Relaxed structures from a DFT study of F on O's site in HfO2 (Pca21)

They can include metastable forms and reference structures, such as a clean host or a free molecule. Learned potentials proposed many of the starting structures, and made any amorphous part.

A periodic cell (FHf48O95, charge -1), relaxed in r2SCAN:
144
Lattice="-5.2462 -10.0603 5.0588 -5.2462 5.0301 -10.1176 5.2462 -5.0301 -10.1176" pbc="T T T"
Hf -0.138 -1.144 -17.695
O -1.371 -4.818 -16.472
O -1.41 0.196 -16.429
O -0.706 -2.161 -15.884
O -3.325 -2.905 -15.836
Hf -2.432 -6.206 -15.258
Hf 0.175 -3.857 -15.199
Hf -2.465 -1.182 -15.18
O -3.831 -5.243 -13.942
O -1.231 -4.817 -13.939
O -3.861 -0.211 -13.917
O -1.249 0.181 -13.896
O -1.923 -7.199 -13.558
O -4.543 -2.878 -13.368
O 0.698 -2.871 -13.362
O -4.516 -7.886 -13.3
O -1.933 -2.168 -13.337
Hf -0.196 -6.207 -12.732
Hf -5.412 -6.215 -12.612
Hf -2.793 -3.875 -12.628
Hf 2.45 -3.873 -12.649
Hf -0.187 -1.189 -12.63
Hf -2.804 1.164 -12.643
Hf -2.687 -8.768 -12.514
O -1.475 -10.007 -11.362
O 1.228 -5.27 -11.426
O -4.053 -5.182 -11.432
O -1.359 -4.893 -11.388
O 3.855 -4.815 -11.374
O -4.033 -0.193 -11.386
O -1.407 0.19 -11.368
O -4.056 -10.236 -11.345
O -0.985 -7.538 -11.318
O -5.966 -7.196 -10.81
O -3.316 -2.867 -10.83
O 1.922 -2.883 -10.83
O -5.954 -2.171 -10.832
O -0.702 -2.192 -10.817
O -3.319 2.178 -10.825
O -3.359 -7.89 -10.703
Hf -2.489 -11.249 -10.094
Hf -5.095 -8.893 -10.087
Hf 2.813 -6.173 -10.121
Hf -5.07 -3.89 -10.13
Hf 0.173 -3.924 -10.132
Hf -2.44 -1.187 -10.106
Hf -5.068 1.181 -10.125
Hf 0.127 -8.696 -10.008
Hf -2.241 -6.272 -10.017
O -3.86 -5.262 -8.867
O 1.453 -5.164 -8.862
O -3.843 -0.179 -8.873
O -6.469 0.203 -8.878
O -3.878 -10.281 -8.825
O -1.261 -9.832 -8.836
O -6.478 -4.831 -8.847
O 4.059 -4.833 -8.842
O -1.31 -4.644 -8.812
O -1.204 0.196 -8.847
O -1.927 -12.219 -8.261
O -7.18 -7.198 -8.291
O 3.31 -7.176 -8.292
O -4.548 -2.867 -8.326
O 0.698 -2.864 -8.288
O -7.187 -2.149 -8.303
O -1.966 -2.11 -8.251
O -4.549 2.176 -8.304
O -4.587 -7.941 -8.222
O 0.687 -7.959 -8.126
O -1.978 -7.173 -8.121
Hf -0.173 -6.156 -7.773
Hf -0.174 -11.224 -7.612
Hf -2.826 -8.917 -7.553
Hf 2.471 -8.881 -7.59
Hf -5.422 -6.206 -7.595
Hf -8.043 -3.856 -7.59
Hf -2.824 -3.865 -7.593
Hf 2.461 -3.847 -7.563
Hf -5.407 -1.167 -7.635
Hf -0.175 -1.192 -7.584
Hf -2.785 1.16 -7.594
O -4.024 -10.261 -6.298
O 1.246 -10.295 -6.34
O -1.372 -9.841 -6.296
O 1.217 -5.258 -6.343
O -9.279 -5.228 -6.299
O -4.053 -5.225 -6.313
O -1.411 -4.924 -6.319
O -6.665 -4.835 -6.31
O -4.025 -0.21 -6.346
O -1.412 0.181 -6.313
O -8.572 -2.865 -5.802
O -3.314 -2.888 -5.763
O 1.913 -2.88 -5.751
O -5.93 -2.166 -5.841
O -0.702 -2.193 -5.761
O -3.333 2.158 -5.787
O -0.678 -12.207 -5.744
O -3.278 -7.906 -5.704
O -5.931 -7.186 -5.75
F -0.663 -7.222 -5.692
Hf 0.161 -3.901 -5.075
Hf -5.101 -3.845 -5.06
Hf -2.456 -1.194 -5.062
Hf 0.212 -13.905 -5.019
Hf -2.448 -11.254 -5.049
Hf 0.239 -9.014 -5.022
Hf -5.076 -8.875 -5.036
Hf -7.696 -6.186 -5.016
Hf -2.533 -6.153 -5.024
O -3.827 -10.257 -3.78
O -1.204 -9.881 -3.772
O -3.843 -5.216 -3.783
O -6.418 -4.832 -3.755
O -1.234 -4.844 -3.794
O -3.839 -0.181 -3.831
O -1.219 0.188 -3.787
O -9.035 -5.185 -3.749
O -1.916 -7.203 -3.261
O -4.503 -2.829 -3.317
O -1.923 -12.233 -3.238
O -4.547 -7.893 -3.217
O -7.162 -7.217 -3.238
O 0.689 -2.88 -3.236
O -1.926 -2.155 -3.214
Hf -2.796 -8.888 -2.526
Hf -5.429 -6.197 -2.464
Hf -0.178 -6.219 -2.516
Hf -2.821 -3.845 -2.506
Hf -0.165 -1.175 -2.521
O -4.035 -10.267 -1.253
O -4.049 -5.176 -1.258
O -1.416 -4.828 -1.27
O -1.431 -9.874 -1.249
O -3.333 -7.887 -0.717
O -5.96 -7.235 -0.671
O -3.37 -2.823 -0.678
O -0.713 -2.164 -0.708
Hf -2.469 -11.238 0.011
Hf -5.082 -8.905 0.005
Hf -2.487 -6.179 -0.009
O -3.847 -10.264 1.282
O -3.857 -5.211 1.264
O -4.553 -7.896 1.816
